Relaxed structures from a DFT study of Al(EtCp)(CH3) adsorbed on Al/Co-terminated CoAl(110)

They can include metastable forms and reference structures, such as a clean host or a free molecule. Learned potentials proposed many of the starting structures, and made any amorphous part.

A slab (Al33C8Co32H12), relaxed in rev-vdW-DF2 with the first 32 atoms held:
85
Lattice="9.8332 0 0 -3.2777 9.2708 0 0 0 25" pbc="T T F"
Al 0 0 6
Co 2.458 0 6
Al 4.917 0 6
Co 7.375 0 6
Co -0.819 2.318 6
Al 1.639 2.318 6
Co 4.097 2.318 6
Al 6.555 2.318 6
Al -1.639 4.635 6
Co 0.819 4.635 6
Al 3.278 4.635 6
Co 5.736 4.635 6
Co -2.458 6.953 6
Al 0 6.953 6
Co 2.458 6.953 6
Al 4.917 6.953 6
Co 0.819 1.159 8.007
Al 3.278 1.159 8.007
Co 5.736 1.159 8.007
Al 8.194 1.159 8.007
Al 0 3.477 8.007
Co 2.458 3.477 8.007
Al 4.917 3.477 8.007
Co 7.375 3.477 8.007
Co -0.819 5.794 8.007
Al 1.639 5.794 8.007
Co 4.097 5.794 8.007
Al 6.555 5.794 8.007
Al -1.639 8.112 8.007
Co 0.819 8.112 8.007
Al 3.278 8.112 8.007
Co 5.736 8.112 8.007
Al 0.001 0.003 10.034
Co 2.446 0.006 10.014
Co 7.382 0.002 9.99
Co -0.802 2.314 10.024
Co 4.089 2.326 10.012
Al 6.557 2.315 9.993
Co 0.829 4.62 10.021
Al 3.274 4.63 10.043
Co 5.725 4.641 9.983
Al 8.186 4.641 10.015
Co 2.462 6.944 9.995
Al 0.001 6.955 9.991
Al 4.909 6.957 10.008
Co 7.368 6.959 9.975
Al 1.65 9.264 10.016
Al 1.65 2.317 10.061
Co 5.768 1.185 11.93
Co 7.35 3.483 11.945
Co -0.832 5.819 11.939
Co 0.806 8.075 11.926
Co 5.708 8.102 11.933
Co 4.097 5.818 11.961
Al 3.336 1.119 12.05
Co 0.845 1.156 12.078
Al 8.198 1.186 12.113
Al -0.003 3.48 12.087
Co 2.473 3.464 12.118
Al 4.944 3.486 12.083
Al 1.604 5.783 12.094
Al 6.548 5.808 12.062
Al -1.652 8.082 12.093
Al 3.256 8.134 12.111
C 1.758 1.29 13.941
Al -1.452 4.513 13.906
C 0.382 1.731 14.005
C 2.629 2.507 13.97
C 1.791 3.683 14.106
H 3.971 5.69 14.059
C 0.348 3.22 14.276
H 2.094 0.373 14.437
H -0.361 1.103 14.506
H 3.608 2.451 14.457
H 1.55 5.722 14.785
C 2.186 4.843 15.011
C 3.646 5.262 15.04
H 0.023 3.399 15.322
H 4.324 4.424 15.265
C 7.756 5.007 15.71
H 6.88 5.672 15.652
H 3.813 6.05 15.79
H 1.894 4.54 16.038
H 7.466 4.12 16.297
H -1.29 5.54 16.271

A slab (Al33C8Co32H12), relaxed in rev-vdW-DF2 with the first 32 atoms held:
85
Lattice="9.8332 0 0 -3.2777 9.2708 0 0 0 25" pbc="T T F"
Al 0 0 6
Co 2.458 0 6
Al 4.917 0 6
Co 7.375 0 6
Co -0.819 2.318 6
Al 1.639 2.318 6
Co 4.097 2.318 6
Al 6.555 2.318 6
Al -1.639 4.635 6
Co 0.819 4.635 6
Al 3.278 4.635 6
Co 5.736 4.635 6
Co -2.458 6.953 6
Al 0 6.953 6
Co 2.458 6.953 6
Al 4.917 6.953 6
Co 0.819 1.159 8.007
Al 3.278 1.159 8.007
Co 5.736 1.159 8.007
Al 8.194 1.159 8.007
Al 0 3.477 8.007
Co 2.458 3.477 8.007
Al 4.917 3.477 8.007
Co 7.375 3.477 8.007
Co -0.819 5.794 8.007
Al 1.639 5.794 8.007
Co 4.097 5.794 8.007
Al 6.555 5.794 8.007
Al -1.639 8.112 8.007
Co 0.819 8.112 8.007
Al 3.278 8.112 8.007
Co 5.736 8.112 8.007
Co 2.451 0.004 9.975
Al 4.919 0 9.991
Al 9.826 0.005 9.998
Co -0.813 2.32 9.992
Al 1.64 2.32 10.046
Co 4.085 2.322 10.017
Al 6.566 2.312 10.022
Co 0.837 4.627 10.024
Co 5.728 4.647 10.013
Al 8.194 4.633 9.987
Co 2.47 6.938 10.023
Al -0.007 6.959 10.016
Al 4.916 6.952 10.041
Co 7.369 6.957 9.976
Co 4.097 9.266 9.993
Al 3.284 4.627 10.06
Co 0.778 1.131 11.937
Co 5.713 1.115 11.931
Co 7.415 3.517 11.928
Co -0.845 5.784 11.934
Co 0.811 8.138 11.942
Co 5.748 8.159 11.934
Al 3.252 1.125 12.083
Al 8.165 1.18 12.137
Al 4.983 3.444 12.052
Al 0.012 3.489 12.119
Co 2.497 3.464 12.117
Al 1.635 5.794 12.076
Co 4.111 5.762 12.084
Al 6.58 5.83 12.098
Al -1.646 8.115 12.076
Al 3.264 8.097 12.115
C 4.258 4.846 13.947
Al 0.184 6.826 13.905
C 3.383 3.622 14.041
C 2.015 4.1 14.031
C 3.414 6.025 14.002
C 1.984 5.598 14.267
H 5.233 4.83 14.446
H 4.661 1.913 14.496
H 1.242 3.504 14.523
H 3.781 6.924 14.507
H 2.175 1.118 14.64
C 3.848 2.501 14.966
H 1.721 5.8 15.325
C 2.753 1.566 15.469
C -0.569 7.098 15.709
H -1.476 7.721 15.68
H 4.318 2.997 15.838
H 3.19 0.741 16.047
H 2.041 2.096 16.119
H -0.848 6.119 16.135
H 0.146 7.57 16.403

A slab (Al33C8Co32H12), relaxed in rev-vdW-DF2 with the first 32 atoms held:
85
Lattice="9.8332 0 0 -3.2777 9.2708 0 0 0 25" pbc="T T F"
Al 0 0 6
Co 2.458 0 6
Al 4.917 0 6
Co 7.375 0 6
Co -0.819 2.318 6
Al 1.639 2.318 6
Co 4.097 2.318 6
Al 6.555 2.318 6
Al -1.639 4.635 6
Co 0.819 4.635 6
Al 3.278 4.635 6
Co 5.736 4.635 6
Co -2.458 6.953 6
Al 0 6.953 6
Co 2.458 6.953 6
Al 4.917 6.953 6
Co 0.819 1.159 8.007
Al 3.278 1.159 8.007
Co 5.736 1.159 8.007
Al 8.194 1.159 8.007
Al 0 3.477 8.007
Co 2.458 3.477 8.007
Al 4.917 3.477 8.007
Co 7.375 3.477 8.007
Co -0.819 5.794 8.007
Al 1.639 5.794 8.007
Co 4.097 5.794 8.007
Al 6.555 5.794 8.007
Al -1.639 8.112 8.007
Co 0.819 8.112 8.007
Al 3.278 8.112 8.007
Co 5.736 8.112 8.007
Co 2.452 0.004 9.977
Al 4.916 0 9.994
Al 9.825 0.003 9.999
Co -0.814 2.32 9.99
Al 1.636 2.318 10.035
Co 4.081 2.325 10.016
Al 6.566 2.31 10.017
Al -1.637 4.634 9.991
Co 0.839 4.63 10.021
Co 5.729 4.646 10.015
Co 2.469 6.939 10.022
Al 4.915 6.947 10.049
Al -0.008 6.959 10.015
Co 7.369 6.957 9.98
Co 4.097 9.262 9.992
Al 3.288 4.634 10.061
Co 0.781 1.134 11.93
Co 5.72 1.121 11.924
Co 7.409 3.509 11.926
Co -0.838 5.795 11.939
Co 0.807 8.128 11.945
Co 5.747 8.155 11.94
Al 4.978 3.439 12.046
Al 3.26 1.128 12.094
Al 8.172 1.18 12.128
Al 0 3.499 12.113
Co 2.459 3.471 12.074
Al 1.641 5.798 12.089
Co 4.11 5.764 12.13
Al 6.585 5.828 12.1
Al -1.648 8.122 12.085
Al 3.261 8.093 12.104
C 3.326 3.53 13.939
C 4.245 4.71 13.93
Al 0.196 6.807 13.92
C 1.977 4.036 14.019
C 3.464 5.926 14.126
C 2.006 5.524 14.317
H 3.632 2.601 14.431
H 5.219 4.623 14.427
H 1.2 3.431 14.499
H 3.137 8.855 14.566
H 5.078 7.211 14.753
C 4.071 6.934 15.106
H 1.696 5.699 15.369
C 3.277 8.193 15.436
H -1.553 7.705 15.574
C -0.6 7.165 15.691
H 2.276 7.96 15.831
H 4.216 6.376 16.054
H -0.816 6.218 16.214
H 3.808 8.777 16.204
H 0.048 7.77 16.345

A slab (Al33C8Co32H12), relaxed in rev-vdW-DF2 with the first 32 atoms held:
85
Lattice="9.8332 0 0 -3.2777 9.2708 0 0 0 25" pbc="T T F"
Al 0 0 6
Co 2.458 0 6
Al 4.917 0 6
Co 7.375 0 6
Co -0.819 2.318 6
Al 1.639 2.318 6
Co 4.097 2.318 6
Al 6.555 2.318 6
Al -1.639 4.635 6
Co 0.819 4.635 6
Al 3.278 4.635 6
Co 5.736 4.635 6
Co -2.458 6.953 6
Al 0 6.953 6
Co 2.458 6.953 6
Al 4.917 6.953 6
Co 0.819 1.159 8.007
Al 3.278 1.159 8.007
Co 5.736 1.159 8.007
Al 8.194 1.159 8.007
Al 0 3.477 8.007
Co 2.458 3.477 8.007
Al 4.917 3.477 8.007
Co 7.375 3.477 8.007
Co -0.819 5.794 8.007
Al 1.639 5.794 8.007
Co 4.097 5.794 8.007
Al 6.555 5.794 8.007
Al -1.639 8.112 8.007
Co 0.819 8.112 8.007
Al 3.278 8.112 8.007
Co 5.736 8.112 8.007
Co 2.468 0.003 10.002
Al 9.819 0.01 10.015
Co -0.818 2.329 9.988
Al 1.641 2.322 9.998
Co 4.106 2.306 9.994
Al 6.563 2.314 10.014
Al -1.634 4.644 10.043
Co 0.815 4.645 10.007
Al 3.288 4.627 10.018
Co 5.743 4.638 9.99
Co 7.375 6.941 10.002
Al -0.009 6.962 10.022
Co 2.442 6.955 10.005
Al 4.914 6.952 10.002
Co 4.085 9.265 10.003
Al 1.634 9.259 10.062
Co 0.841 1.211 11.93
Co 7.383 3.463 11.943
Co 5.691 8.088 11.938
Co 5.765 1.166 11.972
Co 2.463 3.463 11.962
Al 1.66 5.781 12.042
Co 4.108 5.794 11.962
Al -1.743 8.181 12.013
Al 3.286 1.169 12.123
Al 8.232 1.154 12.101
Al 0.007 3.492 12.114
Al 4.932 3.475 12.068
Co -0.809 5.882 12.055
Co 0.759 8.057 12.101
Al 3.259 8.078 12.128
Al 6.542 5.784 12.154
C 0.309 6.607 13.714
H -0.751 6.09 13.757
Al 3.151 4.776 13.95
H 5.922 1.226 14.234
C 0.325 8.01 14.15
H -0.606 8.57 14.313
C 1.347 5.891 14.553
H 0.978 4.957 15.007
C 1.359 8.153 15.166
H 7.046 0.288 15.252
C 6.143 0.917 15.281
C 1.898 6.919 15.428
H 4.616 3.365 15.525
C 3.903 4.189 15.676
H 6.372 1.835 15.844
C 4.954 0.161 15.882
H 4.064 0.815 15.872
H 4.451 5.008 16.17
H 2.656 6.728 16.191
H 3.121 3.837 16.37
H 1.895 9.21 16.94
